Relaxed crystal structures

GdScGe2O7 (C2), relaxed in r2SCAN:
{"group": "C2", "cell": {"a": 6.894, "b": 8.835, "c": 4.876, "beta": 101.05}, "sites": [["Gd", "2a", 0, 0, 0], ["Sc", "2a", 0, 0.6048, 0], ["Ge", "4c", 0.2267, 0.2877, 0.4167], ["O", "2b", 0, 0.2246, 0.5], ["O", "4c", 0.1056, 0.7955, 0.2681], ["O", "4c", 0.2095, 0.454, 0.2203], ["O", "4c", 0.2336, 0.6333, 0.7908]]}

Gd3BiO4Br4 (Amm2), relaxed in r2SCAN:
{"group": "Amm2", "cell": {"a": 3.889, "b": 7.813, "c": 17.022}, "sites": [["Gd", "2a", 0, 0, 0], ["Gd", "4e", 0.5, 0.2479, 0.1396], ["Bi", "2a", 0, 0, 0.5006], ["O", "2b", 0.5, 0, 0.0721], ["O", "2b", 0.5, 0, 0.5699], ["O", "4d", 0, 0.2464, 0.5705], ["Br", "2a", 0, 0, 0.2344], ["Br", "2a", 0, 0, 0.7322], ["Br", "4e", 0.5, 0.2309, 0.9046]]}

GdBiSe3 (R3m), relaxed in r2SCAN:
{"group": "R3m", "cell": {"a": 4.178, "c": 29.816}, "sites": [["Gd", "3a", 0, 0, 0], ["Bi", "3a", 0, 0, 0.2038], ["Se", "3a", 0, 0, 0.3802], ["Se", "3a", 0, 0, 0.6051], ["Se", "3a", 0, 0, 0.8198]]}

GdBiSe3 (Pnma), relaxed in r2SCAN:
{"group": "Pnma", "cell": {"a": 11.736, "b": 4.018, "c": 11.554}, "sites": [["Gd", "4c", 0.686, 0.75, 0.5003], ["Bi", "4c", 0.5239, 0.25, 0.1997], ["Se", "4c", 0.6277, 0.75, 0.0517], ["Se", "4c", 0.7233, 0.25, 0.3187], ["Se", "4c", 0.4587, 0.75, 0.3789]]}

GdCuS2 (P21/c), relaxed in HSE06:
{"group": "P2_1/c", "cell": {"a": 6.465, "b": 7.058, "c": 6.762, "beta": 98.19}, "sites": [["Gd", "4e", 0.1943, 0.0505, 0.3035], ["Cu", "4e", 0.4112, 0.6566, 0.4411], ["S", "4e", 0.0745, 0.7277, 0.498], ["S", "4e", 0.4128, 0.1153, 0.7191]]}
